Relaxed structures from a DFT study of the I2 stacking fault on (0001) in a random wurtzite Ga0.833Sc0.167N alloy

They can include metastable forms and reference structures, such as a clean host or a free molecule. Learned potentials proposed many of the starting structures, and made any amorphous part.

The alloy (Ga60N72Sc12), relaxed in r2SCAN:
144
Lattice="9.7244 -5.6144 0 0 11.2287 0 1.6207 -0.9357 15.6673" pbc="T T T"
Sc 6.476 -1.94 0.21
Sc 4.799 0.931 0.249
Ga 1.567 0.932 0.314
Ga 8.204 0.976 0.282
Ga 0.068 3.741 0.309
Ga 9.726 3.749 0.316
Ga 3.213 3.771 0.307
Ga 6.499 3.801 0.291
Ga 4.835 6.515 0.303
Ga 8.099 6.512 0.334
Ga 1.634 6.557 0.325
Ga 3.181 9.321 0.307
N 8.235 0.972 2.222
N 6.483 3.888 2.247
N 8.103 -4.654 2.295
N 6.409 -1.927 2.274
N 9.864 -1.933 2.258
N 1.598 0.902 2.275
N 4.778 0.874 2.315
N 3.272 3.752 2.268
N 9.709 3.756 2.274
N 1.648 6.549 2.289
N 4.835 6.573 2.26
N 3.191 9.339 2.277
Ga 9.743 -3.763 2.913
Ga 4.822 -0.988 2.909
Sc 8.149 -0.969 2.897
Ga 3.195 1.871 2.879
Sc 6.512 1.897 2.853
Ga 9.778 1.898 2.918
Ga 1.674 4.68 2.917
Ga 4.856 4.734 2.896
Ga 8.11 4.72 2.917
Ga 3.24 7.491 2.919
Ga 6.454 7.464 2.914
Ga 1.588 10.281 2.907
N 3.17 1.907 4.821
N 9.705 -3.737 4.892
N 4.923 -1.005 4.864
N 6.579 1.818 4.946
N 9.739 1.871 4.891
N 1.636 4.693 4.886
N 8.087 4.695 4.883
N 4.865 4.788 4.853
N 3.235 7.504 4.887
N 6.481 7.479 4.874
N 1.515 10.246 4.862
N 8.144 -0.95 5.001
Ga 8.075 -2.832 5.538
Ga 6.49 -0.056 5.548
Sc 3.217 -0.027 5.543
Ga 9.765 0.015 5.537
Ga 1.609 2.816 5.5
Ga 8.144 2.84 5.535
Ga 3.244 5.647 5.52
Ga 6.483 5.642 5.518
Ga 9.693 5.626 5.529
Ga 1.612 8.414 5.52
Ga 4.874 8.391 5.529
Sc 4.87 2.833 5.551
N 9.732 -5.567 7.504
N 7.988 -2.879 7.485
N 6.356 -0.085 7.509
N 9.83 0.047 7.5
N 1.731 2.746 7.462
N 8.123 2.955 7.507
N 3.269 5.607 7.487
N 6.459 5.622 7.483
N 1.643 8.448 7.479
N 4.825 8.388 7.498
N 3.234 -0.013 7.633
N 4.878 2.786 7.63
Sc 9.73 -1.934 8.11
Sc 8.064 0.956 8.075
Ga 9.778 3.798 8.121
Ga 4.86 6.543 8.138
Ga 8.068 6.523 8.143
Ga 1.692 6.593 8.129
Ga 6.422 -1.925 8.157
Ga 1.634 0.934 8.182
Ga 4.841 0.915 8.236
Ga 3.258 3.749 8.156
Ga 6.469 3.796 8.154
Ga 3.249 9.338 8.163
N 3.284 -1.878 10.111
N 6.484 -1.908 10.14
N 8.033 0.904 10.123
N 3.204 3.781 10.11
N 6.39 3.829 10.093
N 9.842 3.792 10.066
N 8.084 6.523 10.111
N 1.727 6.623 10.078
N 4.87 6.569 10.101
N 9.71 -1.987 10.168
N 1.627 0.949 10.161
N 4.865 0.943 10.22
Ga 3.233 -0.038 10.73
Ga 4.825 2.875 10.73
Sc 8.095 2.863 10.747
Ga 9.718 5.615 10.726
Ga 8.095 -2.862 10.793
Ga 6.489 -0.05 10.789
Sc 9.762 -0.011 10.765
Ga 1.637 2.815 10.775
Ga 3.273 5.649 10.75
Ga 6.449 5.646 10.758
Ga 4.861 8.408 10.758
Ga 1.677 8.454 10.75
N 3.209 -0.123 12.665
N 1.648 2.919 12.718
N 4.845 2.956 12.677
N 9.603 5.523 12.666
N 6.447 5.628 12.717
N 3.243 5.671 12.713
N 1.605 8.413 12.719
N 4.852 8.395 12.712
N 8.133 -2.853 12.785
N 6.6 -0.076 12.761
N 9.754 0.027 12.839
N 8.076 2.792 12.827
Ga 6.473 -1.934 13.34
Sc 1.565 0.922 13.317
Sc 4.851 0.959 13.252
Ga 9.757 -1.838 13.391
Ga 8.148 0.937 13.431
Ga 9.711 3.714 13.381
Ga 3.247 3.831 13.362
Ga 6.464 3.779 13.38
Ga 8.068 6.475 13.351
Ga 1.651 6.576 13.389
Ga 4.855 6.553 13.373
Ga 3.234 9.308 13.365
N 6.366 -1.954 15.27
N 4.719 1.008 15.324
N 6.458 3.725 15.336
N 9.756 3.741 15.338
N 3.255 3.784 15.327
N 8.094 6.372 15.294
N 4.855 6.53 15.334
N 1.692 6.59 15.338
N 3.218 9.357 15.331
N 11.302 -4.682 15.394
N 9.832 -1.825 15.354
N 8.193 0.982 15.4

The alloy (Ga60N72Sc12), relaxed in r2SCAN:
144
Lattice="9.7244 -5.6144 0 0 11.2287 0 -1.6207 -0.9357 15.6713" pbc="T T T"
Sc 6.472 -1.944 0.226
Sc 4.805 0.928 0.241
Ga 1.58 0.933 0.321
Ga 8.197 0.985 0.285
Ga 0.069 3.745 0.293
Ga 3.212 3.764 0.319
Ga 6.493 3.797 0.276
Ga 4.836 6.506 0.311
Ga 8.094 6.508 0.324
Ga 1.633 6.564 0.309
Ga 3.195 9.319 0.298
Ga 0.007 9.369 0.32
N 8.217 0.999 2.231
N 0.14 3.693 2.234
N 6.468 3.882 2.222
N 8.091 -4.662 2.281
N 3.219 -1.898 2.26
N 6.398 -1.93 2.299
N 1.621 0.907 2.288
N 4.788 0.86 2.301
N 3.264 3.735 2.292
N 1.642 6.566 2.265
N 4.837 6.553 2.276
N -0.001 9.388 2.286
Ga 6.453 -3.771 2.931
Ga 1.636 -0.952 2.899
Ga 4.82 -0.98 2.942
Sc 8.146 -0.958 2.874
Ga 3.231 1.848 2.919
Ga 0.011 1.856 2.864
Sc 6.483 1.913 2.872
Ga 1.664 4.706 2.9
Ga 4.851 4.711 2.91
Ga 8.088 4.707 2.902
Ga 0.052 7.524 2.917
Ga 3.239 7.487 2.904
N 1.695 -0.995 4.847
N -0.064 1.896 4.811
N 6.463 -3.751 4.903
N 4.888 -0.96 4.924
N 3.323 1.82 4.889
N 7.997 4.627 4.859
N 4.838 4.694 4.881
N 1.624 4.798 4.854
N -0.001 7.512 4.889
N 3.244 7.49 4.864
N 8.116 -0.927 4.965
N 6.484 1.864 4.97
Ga 4.837 -2.827 5.521
Ga 8.096 -2.816 5.517
Sc -0.019 -0.035 5.538
Ga 3.256 -0.047 5.517
Sc 1.629 2.839 5.529
Ga 4.882 2.839 5.539
Ga 8.093 2.796 5.537
Ga 6.449 5.614 5.532
Ga 0.004 5.654 5.538
Ga 3.242 5.653 5.515
Ga 1.64 8.401 5.524
Ga 6.504 0 5.556
N 4.751 -2.868 7.472
N 8.221 -2.885 7.473
N 3.125 -0.075 7.483
N 6.571 0.03 7.527
N 8.128 2.832 7.493
N 4.863 2.958 7.508
N 0.033 5.612 7.501
N 3.218 5.633 7.48
N 6.491 5.656 7.506
N 1.589 8.396 7.494
N -0.003 -0.018 7.629
N 1.639 2.788 7.613
Ga 3.186 -1.916 8.147
Sc 6.495 -1.947 8.12
Sc 4.82 0.961 8.088
Ga 8.168 0.972 8.132
Ga 6.529 3.793 8.122
Ga 4.828 6.529 8.137
Ga 1.621 6.552 8.142
Ga 8.121 -4.693 8.188
Ga 1.603 0.918 8.223
Ga 0.019 3.746 8.154
Ga 3.22 3.806 8.152
Ga 0.01 9.337 8.168
N 3.243 -1.904 10.133
N 4.787 0.909 10.133
N 8.208 1.008 10.082
N -0.039 3.78 10.11
N 3.142 3.834 10.09
N 6.596 3.79 10.067
N 4.842 6.525 10.107
N 1.629 6.573 10.104
N 0.043 9.351 10.115
N 8.11 -4.669 10.165
N 6.47 -1.991 10.176
N 1.623 0.944 10.209
Ga -0.006 -0.037 10.731
Ga 1.583 2.875 10.728
Ga 6.475 5.615 10.728
Ga 4.853 -2.862 10.793
Ga 8.121 -2.803 10.781
Ga 3.244 -0.049 10.789
Sc 6.518 -0.012 10.762
Ga 8.159 2.839 10.751
Sc 4.847 2.867 10.751
Ga 0.031 5.649 10.751
Ga 3.207 5.649 10.757
Ga 1.621 8.411 10.759
N 8.131 -2.697 12.726
N -0.029 -0.122 12.667
N 8.09 2.8 12.72
N 1.603 2.955 12.674
N 6.362 5.525 12.669
N 3.207 5.628 12.715
N 0.002 5.671 12.715
N 1.613 8.396 12.713
N 4.892 -2.854 12.782
N 3.357 -0.076 12.759
N 6.514 0.026 12.836
N 4.833 2.795 12.829
Sc 8.05 -4.695 13.324
Ga 3.236 -1.935 13.338
Sc 1.611 0.96 13.256
Ga 6.512 -1.837 13.394
Ga 4.907 0.937 13.424
Ga 8.132 0.963 13.389
Ga 6.47 3.713 13.381
Ga 0.009 3.831 13.363
Ga 3.219 3.78 13.382
Ga 4.825 6.477 13.353
Ga 1.617 6.553 13.372
Ga -0.005 9.309 13.368
N 3.134 -1.956 15.265
N 1.482 1.009 15.326
N 3.209 3.723 15.338
N 6.516 3.737 15.338
N 0.019 3.785 15.327
N 4.848 6.373 15.296
N 1.62 6.528 15.333
N -1.554 6.595 15.339
N -0.016 9.358 15.337
N 8.065 -4.687 15.403
N 6.582 -1.822 15.362
N 4.951 0.982 15.389

The alloy (Ga60N72Sc12), relaxed in r2SCAN:
144
Lattice="9.7244 -5.6144 0 0 11.2287 0 0 1.8715 15.6706" pbc="T T T"
Sc 6.47 -1.942 0.221
Sc 4.808 0.933 0.236
Ga 1.572 0.936 0.32
Ga 8.199 0.982 0.288
Ga 0.061 3.738 0.294
Ga 3.216 3.764 0.314
Ga 6.506 3.795 0.28
Ga 4.835 6.505 0.316
Ga 8.093 6.507 0.324
Ga 1.635 6.562 0.311
Ga 3.185 9.328 0.295
Ga 0.01 9.369 0.322
N 8.221 0.992 2.235
N 0.122 3.677 2.237
N 6.501 3.877 2.227
N 6.389 -1.925 2.292
N 1.605 0.916 2.288
N 4.793 0.875 2.294
N 3.275 3.737 2.284
N 4.833 6.548 2.286
N 1.649 6.558 2.269
N 8.085 6.566 2.281
N 0.006 9.384 2.288
N 3.197 9.353 2.256
Ga 9.717 -3.77 2.892
Ga 4.805 -0.969 2.919
Sc 8.136 -0.962 2.885
Ga 3.224 1.851 2.9
Sc 6.494 1.911 2.887
Ga 1.656 4.684 2.876
Ga 4.881 4.691 2.906
Ga 8.116 4.714 2.915
Ga 0.06 7.518 2.914
Ga 3.239 7.513 2.898
Ga 6.449 7.463 2.925
Ga 1.616 10.298 2.921
N 1.567 4.716 4.818
N 9.612 -3.788 4.856
N 4.851 -0.937 4.883
N 3.299 1.82 4.854
N 4.959 4.616 4.875
N 8.111 4.671 4.886
N 0.024 7.502 4.885
N 6.458 7.49 4.891
N 3.245 7.6 4.852
N 1.611 10.315 4.888
N 8.089 -0.924 4.981
N 6.524 1.858 4.994
Ga 8.065 -2.805 5.55
Ga 3.247 -0.019 5.526
Sc 1.59 2.782 5.543
Ga 4.871 2.757 5.533
Ga 8.147 2.816 5.536
Ga 0.006 5.628 5.52
Sc 3.267 5.642 5.529
Ga 6.515 5.633 5.521
Ga 9.707 5.606 5.515
Ga 1.628 8.459 5.523
Ga 4.861 8.453 5.522
Ga 6.446 -0.017 5.554
N 8.107 -2.772 7.52
N 6.355 -0.065 7.501
N 3.2 -0.026 7.497
N 4.735 2.733 7.495
N 8.214 2.845 7.499
N 0.126 5.553 7.476
N 6.492 5.747 7.496
N 1.653 8.414 7.489
N 4.839 8.43 7.485
N 0.017 11.251 7.476
N 1.611 2.793 7.633
N 3.264 5.592 7.612
Ga 6.444 -1.897 8.148
Sc 8.113 0.865 8.107
Sc 6.448 3.755 8.079
Ga 8.149 6.593 8.123
Ga 0.073 9.396 8.128
Ga 3.241 9.355 8.138
Ga 1.621 0.916 8.163
Ga 4.794 0.891 8.158
Ga 0.012 3.737 8.187
Ga 3.218 3.726 8.229
Ga 1.649 6.556 8.158
Ga 4.849 6.602 8.15
N 6.461 -1.898 10.115
N 1.66 0.929 10.111
N 4.859 0.904 10.141
N 6.413 3.709 10.125
N 1.587 6.589 10.113
N 4.768 6.637 10.09
N 8.216 6.594 10.068
N 0.108 9.429 10.078
N 3.249 9.379 10.102
N 8.091 0.818 10.165
N 0.004 3.755 10.165
N 3.243 3.753 10.214
Ga 8.094 -2.809 10.728
Ga 1.612 2.77 10.728
Ga 3.206 5.682 10.732
Ga 6.473 -0.053 10.79
Ga 3.238 -0.012 10.759
Ga 4.865 2.759 10.789
Sc 8.144 2.794 10.763
Ga 0.018 5.622 10.777
Sc 6.47 5.667 10.75
Ga 1.653 8.457 10.753
Ga 4.827 8.453 10.759
Ga 0.055 11.259 10.751
N 7.982 -2.898 12.668
N 3.232 -0.027 12.714
N 1.59 2.685 12.663
N 9.71 5.605 12.719
N 0.027 5.727 12.722
N 3.226 5.763 12.678
N 4.826 8.433 12.717
N 1.624 8.479 12.718
N 6.513 -0.046 12.782
N 4.979 2.733 12.76
N 8.136 2.833 12.835
N 6.455 5.601 12.828
Sc 9.669 -1.887 13.317
Ga 4.855 0.873 13.336
Sc 3.23 3.766 13.254
Ga 6.445 -1.945 13.353
Ga 1.613 0.888 13.365
Ga 8.133 0.97 13.393
Ga 6.531 3.744 13.423
Ga 8.093 6.52 13.38
Ga 1.628 6.637 13.365
Ga 4.843 6.586 13.384
Ga 0.029 9.384 13.392
Ga 3.238 9.36 13.375
N 1.6 0.941 15.332
N 4.752 0.853 15.264
N 3.1 3.814 15.325
N 4.838 6.528 15.342
N 8.142 6.545 15.336
N 1.637 6.589 15.331
N 6.466 9.179 15.298
N 3.242 9.338 15.337
N 0.068 9.401 15.342
N 9.681 -1.881 15.395
N 8.202 0.985 15.359
N 6.577 3.79 15.386

The alloy (Ga60N72Sc12), relaxed in r2SCAN:
144
Lattice="9.7244 -5.6144 0 0 11.2287 0 -1.6207 0.9357 15.6709" pbc="T T T"
Sc 6.475 -1.945 0.225
Sc 4.807 0.922 0.249
Ga 1.569 0.93 0.336
Ga 8.199 0.976 0.286
Ga 0.062 3.74 0.291
Ga 3.211 3.772 0.339
Ga 6.507 3.798 0.286
Ga 4.836 6.512 0.304
Ga 8.098 6.51 0.325
Ga 1.636 6.562 0.313
Ga 3.191 9.314 0.296
Ga 0.01 9.366 0.313
N 8.218 0.986 2.23
N 0.119 3.689 2.226
N 6.507 3.889 2.234
N 8.101 -4.653 2.28
N 6.402 -1.928 2.295
N 1.6 0.899 2.316
N 4.792 0.854 2.305
N 3.267 3.756 2.329
N 1.644 6.562 2.271
N 4.841 6.563 2.262
N 3.21 9.317 2.259
N 0.004 9.378 2.268
Ga 4.809 -0.997 2.926
Sc 8.137 -0.958 2.908
Ga 3.227 1.844 2.89
Ga -0.003 1.876 2.898
Sc 6.491 1.915 2.873
Ga 1.62 4.703 2.897
Ga 4.899 4.731 2.904
Ga 8.134 4.724 2.909
Ga 0.048 7.521 2.907
Ga 3.244 7.475 2.921
Ga 6.457 7.456 2.919
Ga 1.626 10.251 2.91
N 3.308 1.825 4.83
N 1.476 4.76 4.84
N 4.852 -0.99 4.888
N -0.092 1.955 4.855
N 4.987 4.739 4.857
N 8.158 4.703 4.869
N 3.253 7.448 4.89
N -0.013 7.507 4.867
N 6.476 7.471 4.876
N 1.643 10.163 4.855
N 8.048 -0.903 4.997
N 6.497 1.885 4.964
Sc 3.222 3.8 5.421
Ga 8.09 -4.661 5.511
Ga 6.464 -1.918 5.522
Sc 1.599 0.906 5.497
Ga 4.874 0.886 5.485
Ga 6.553 3.777 5.52
Ga 1.586 6.587 5.509
Ga 4.885 6.557 5.533
Ga 0.011 9.344 5.513
Ga 3.251 9.305 5.535
Ga 8.121 0.971 5.553
Ga -0.06 3.783 5.563
N 4.783 0.856 7.439
N 8.144 -4.673 7.479
N 6.47 -2.036 7.475
N 8.192 1.015 7.503
N -0.019 3.757 7.54
N 3.124 3.808 7.504
N 6.585 3.804 7.474
N 4.856 6.517 7.502
N 1.609 6.588 7.471
N 3.241 9.332 7.506
N 0.05 9.395 7.473
N 1.623 0.955 7.597
Ga 8.11 -2.839 8.148
Sc 6.503 -0.071 8.1
Ga 0.012 0.004 8.147
Sc 4.838 2.817 8.088
Ga 8.177 2.865 8.125
Ga 0.022 5.647 8.135
Ga 6.531 5.641 8.113
Ga 3.194 5.654 8.119
Ga 1.62 8.433 8.13
Ga 4.842 8.371 8.143
Ga 3.219 -0.036 8.165
Ga 1.591 2.827 8.199
N 8.114 -2.809 10.137
N 0.026 0 10.101
N 3.252 -0.033 10.147
N 4.804 2.775 10.144
N 8.191 2.874 10.082
N -0.023 5.647 10.099
N 3.139 5.692 10.069
N 6.574 5.65 10.065
N 1.62 8.446 10.095
N 4.84 8.395 10.113
N 6.472 -0.113 10.169
N 1.614 2.825 10.195
Ga -0.004 1.837 10.733
Ga 1.584 4.744 10.74
Ga 8.148 4.709 10.746
Ga 0.024 7.519 10.745
Ga 3.2 7.512 10.745
Ga 6.475 7.48 10.72
Ga 1.615 10.289 10.748
Ga 4.86 -0.992 10.796
Ga 8.127 -0.937 10.76
Ga 3.24 1.831 10.786
Sc 6.519 1.852 10.805
Sc 4.836 4.731 10.779
N 8.132 -0.828 12.71
N -0.026 1.753 12.667
N 8.088 4.671 12.72
N 1.605 4.822 12.685
N 6.364 7.395 12.663
N -0.002 7.539 12.712
N 3.205 7.493 12.71
N 1.609 10.268 12.706
N 4.892 -0.983 12.784
N 3.35 1.801 12.763
N 6.511 1.897 12.865
N 4.83 4.667 12.851
Sc 8.049 -2.823 13.319
Ga 3.233 -0.064 13.334
Sc 1.607 2.832 13.28
Ga 4.825 8.346 13.346
Ga 6.514 0.026 13.395
Ga 4.901 2.808 13.439
Ga 8.135 2.835 13.395
Ga 6.473 5.587 13.383
Ga 0.006 5.699 13.364
Ga 3.216 5.652 13.396
Ga 1.614 8.424 13.362
Ga -0.006 11.182 13.365
N 3.133 -0.089 15.264
N 6.521 5.611 15.337
N 0.017 5.654 15.332
N 4.851 8.243 15.291
N 1.618 8.397 15.324
N -1.552 8.462 15.342
N -0.014 11.232 15.336
N 8.067 -2.818 15.397
N 6.583 0.044 15.355
N 1.479 2.882 15.358
N 4.95 2.853 15.403
N 3.212 5.592 15.354

The alloy (Ga60N72Sc12), relaxed in r2SCAN:
144
Lattice="9.7244 -5.6144 0 0 11.2287 0 0 -1.8715 15.673" pbc="T T T"
Sc 6.47 -1.944 0.228
Sc 4.807 0.925 0.246
Ga 1.568 0.929 0.336
Ga 8.199 0.978 0.286
Ga 0.064 3.739 0.293
Ga 3.214 3.772 0.332
Ga 6.505 3.796 0.28
Ga 4.836 6.511 0.303
Ga 8.097 6.508 0.327
Ga 1.638 6.562 0.31
Ga 3.19 9.316 0.295
Ga 0.01 9.365 0.314
N 8.219 0.99 2.23
N 0.126 3.686 2.23
N 6.502 3.882 2.227
N 8.096 -4.661 2.285
N 3.208 -1.906 2.259
N 6.393 -1.924 2.3
N 1.598 0.898 2.315
N 4.79 0.863 2.3
N 3.275 3.756 2.314
N 1.651 6.563 2.268
N 4.841 6.563 2.261
N 0.004 9.374 2.269
Ga 6.455 -3.771 2.921
Ga 9.718 -3.744 2.9
Ga 1.622 -0.977 2.913
Ga 4.801 -0.981 2.928
Sc 8.138 -0.958 2.893
Ga 3.222 1.85 2.884
Sc 6.491 1.913 2.877
Ga 1.638 4.701 2.891
Ga 4.9 4.731 2.901
Ga 8.126 4.708 2.908
Ga 0.055 7.517 2.908
Ga 3.249 7.482 2.92
N 3.293 1.834 4.82
N 1.519 4.755 4.832
N 6.477 -3.748 4.879
N 9.618 -3.673 4.861
N 1.632 -1.066 4.86
N 4.838 -0.955 4.892
N 4.995 4.747 4.854
N 8.139 4.663 4.869
N 0.002 7.494 4.87
N 3.265 7.466 4.889
N 8.058 -0.909 4.979
N 6.498 1.872 4.97
Ga 8.074 -4.707 5.495
Ga 3.25 -1.907 5.544
Ga 6.448 -1.891 5.499
Ga 9.693 -1.821 5.528
Sc 1.59 0.905 5.499
Ga 4.856 0.924 5.504
Ga 8.133 0.959 5.546
Sc 3.258 3.791 5.452
Ga 6.527 3.751 5.544
Ga 1.615 6.583 5.507
Ga 4.888 6.566 5.536
Ga 0.007 9.331 5.518
N 6.393 -1.943 7.448
N 8.097 -4.829 7.453
N 3.238 -1.858 7.52
N 4.73 0.998 7.467
N 8.215 0.994 7.496
N 6.482 3.718 7.512
N 0.081 3.807 7.483
N 3.228 3.782 7.538
N 4.862 6.534 7.506
N 1.672 6.587 7.468
N 0.036 9.364 7.485
N 1.591 0.947 7.602
Sc 8.112 -2.871 8.103
Sc 6.452 0.02 8.071
Ga 4.82 2.838 8.123
Ga 8.153 2.833 8.123
Ga 3.243 5.632 8.146
Ga 6.465 5.573 8.138
Ga 0.079 5.664 8.121
Ga 1.635 8.427 8.125
Ga 9.721 -5.647 8.167
Ga 4.83 -2.836 8.153
Ga 3.208 0.013 8.183
Ga 1.636 2.838 8.163
N 4.866 -2.834 10.137
N 6.423 -0.03 10.13
N 1.589 2.844 10.122
N 8.198 2.845 10.072
N 4.768 2.872 10.076
N 3.243 5.646 10.108
N 6.461 5.591 10.109
N 0.094 5.679 10.08
N 1.655 8.428 10.084
N 8.091 -2.919 10.171
N 0 -0.003 10.152
N 3.242 0.009 10.179
Ga 1.617 -0.968 10.727
Ga 3.203 1.932 10.736
Ga 4.823 4.701 10.743
Ga 8.09 4.671 10.729
Ga 0.052 7.518 10.739
Ga 6.476 -3.796 10.794
Ga 4.865 -0.975 10.782
Sc 8.14 -0.952 10.801
Ga 0.017 1.87 10.771
Sc 6.464 1.919 10.782
Ga 1.648 4.715 10.754
Ga 3.237 7.487 10.751
N 1.596 -1.055 12.662
N 9.713 1.864 12.715
N 0.025 1.977 12.72
N 3.226 2.01 12.683
N 7.982 4.587 12.67
N 1.622 4.732 12.719
N 4.826 4.684 12.708
N 3.23 7.463 12.708
N 6.511 -3.79 12.783
N 4.973 -1.006 12.759
N 8.133 -0.911 12.862
N 6.453 1.857 12.852
Sc 9.67 -5.633 13.321
Ga 4.853 -2.869 13.335
Sc 3.229 0.022 13.28
Ga 6.444 5.539 13.349
Ga 8.132 -2.781 13.399
Ga 6.524 -0.002 13.439
Ga 4.838 2.843 13.392
Ga 8.096 2.778 13.384
Ga 1.627 2.89 13.364
Ga 0.033 5.643 13.395
Ga 3.237 5.618 13.363
Ga 1.615 8.375 13.365
N 4.752 -2.894 15.265
N 1.638 2.846 15.333
N 4.834 2.785 15.349
N 8.142 2.802 15.338
N 6.472 5.437 15.294
N 3.241 5.592 15.325
N 0.069 5.655 15.343
N 1.605 8.425 15.336
N 9.686 -5.627 15.4
N 8.202 -2.764 15.362
N 6.572 0.044 15.4
N 3.098 0.073 15.356

The alloy (Ga60N72Sc12), relaxed in r2SCAN:
144
Lattice="9.7244 -5.6144 0 0 11.2287 0 1.6207 0.9357 15.6746" pbc="T T T"
Sc 6.47 -1.947 0.22
Sc 4.805 0.923 0.245
Ga 1.573 0.93 0.334
Ga 8.2 0.979 0.285
Ga 0.068 3.738 0.291
Ga 9.732 3.75 0.317
Ga 3.211 3.77 0.334
Ga 6.504 3.799 0.282
Ga 4.837 6.513 0.3
Ga 8.094 6.507 0.323
Ga 1.636 6.559 0.316
Ga 3.194 9.317 0.292
N 9.857 -1.932 2.229
N 8.22 0.991 2.228
N 6.499 3.892 2.23
N 6.392 -1.925 2.289
N 1.61 0.901 2.314
N 4.791 0.861 2.298
N 3.27 3.751 2.315
N 9.723 3.76 2.276
N 1.645 6.556 2.278
N 4.844 6.571 2.255
N 8.091 6.569 2.279
N 3.217 9.327 2.254
Ga 9.719 -3.754 2.881
Ga 4.814 -0.979 2.936
Sc 8.14 -0.964 2.874
Ga 3.236 1.85 2.902
Sc 6.489 1.918 2.862
Ga 9.773 1.9 2.918
Ga 1.638 4.692 2.913
Ga 4.887 4.738 2.889
Ga 8.122 4.718 2.919
Ga 3.246 7.485 2.905
Ga 6.455 7.467 2.928
Ga 1.627 10.25 2.896
N 9.623 -3.704 4.828
N 3.329 1.835 4.849
N 4.961 4.769 4.831
N 1.642 10.156 4.834
N 4.866 -0.95 4.905
N 6.496 1.897 4.948
N 9.706 1.87 4.889
N 1.517 4.734 4.867
N 8.13 4.684 4.89
N 3.255 7.474 4.863
N 6.475 7.5 4.894
N 8.073 -0.932 4.953
Ga 6.476 -1.875 5.544
Ga 9.678 -1.887 5.517
Sc 1.608 0.898 5.467
Ga 4.902 0.92 5.542
Ga 8.089 0.926 5.524
Ga 9.743 3.725 5.502
Sc 3.264 3.785 5.499
Ga 6.488 3.783 5.513
Ga 1.618 6.59 5.502
Ga 4.874 6.586 5.515
Ga 8.074 6.555 5.517
Ga 3.263 9.325 5.516
N 9.727 -2.028 7.472
N 6.479 -1.893 7.515
N 4.866 0.947 7.526
N 8.037 0.875 7.472
N 6.353 3.824 7.467
N 9.818 3.794 7.46
N 8.095 6.518 7.493
N 1.698 6.62 7.461
N 4.844 6.591 7.476
N 3.289 9.387 7.474
N 1.663 0.939 7.556
N 3.216 3.759 7.603
Ga 8.087 -2.854 8.134
Sc 9.746 -0.067 8.113
Ga 3.266 -0.001 8.143
Sc 8.065 2.835 8.086
Ga 9.764 5.633 8.127
Ga 3.255 5.653 8.146
Ga 6.431 5.658 8.11
Ga 4.861 8.434 8.136
Ga 1.688 8.471 8.11
Ga 6.461 -0.031 8.154
Ga 1.628 2.775 8.19
Ga 4.833 2.821 8.18
N 8.082 -2.836 10.108
N 3.281 -0.002 10.1
N 6.49 -0.03 10.139
N 8.038 2.784 10.142
N 9.805 5.641 10.078
N 3.209 5.657 10.107
N 6.376 5.688 10.061
N 4.86 8.445 10.1
N 1.704 8.485 10.072
N 9.715 -0.109 10.18
N 1.624 2.808 10.172
N 4.863 2.816 10.178
Ga 9.712 -3.754 10.73
Ga 3.24 1.835 10.733
Ga 4.819 4.741 10.73
Ga 3.262 7.524 10.749
Ga 6.441 7.509 10.742
Ga 1.669 10.323 10.74
Ga 8.1 -0.992 10.794
Ga 4.861 -0.942 10.753
Ga 6.483 1.829 10.785
Sc 9.754 1.859 10.806
Ga 1.641 4.682 10.776
Sc 8.067 4.732 10.788
N 9.604 -3.837 12.67
N 4.853 -0.963 12.71
N 3.221 1.751 12.668
N 1.65 4.787 12.724
N 4.845 4.82 12.677
N 3.24 7.54 12.715
N 6.446 7.491 12.707
N 1.608 10.284 12.716
N 8.134 -0.984 12.783
N 6.594 1.8 12.761
N 9.753 1.897 12.868
N 8.071 4.664 12.858
Ga 8.065 -2.884 13.346
Ga 6.475 -0.064 13.333
Sc 1.568 2.788 13.32
Sc 4.852 2.831 13.278
Ga 3.237 -0.049 13.367
Ga 9.755 0.026 13.402
Ga 8.143 2.806 13.443
Ga 9.716 5.583 13.385
Ga 3.249 5.7 13.365
Ga 6.456 5.651 13.395
Ga 4.856 8.422 13.365
Ga 1.653 8.45 13.399
N 6.374 -0.087 15.261
N 3.225 0.002 15.34
N 9.763 5.608 15.339
N 3.26 5.654 15.332
N 8.092 8.242 15.289
N 4.859 8.397 15.328
N 1.691 8.462 15.346
N 11.309 -2.821 15.401
N 9.824 0.043 15.366
N 4.72 2.881 15.352
N 8.191 2.852 15.406
N 6.452 5.593 15.352
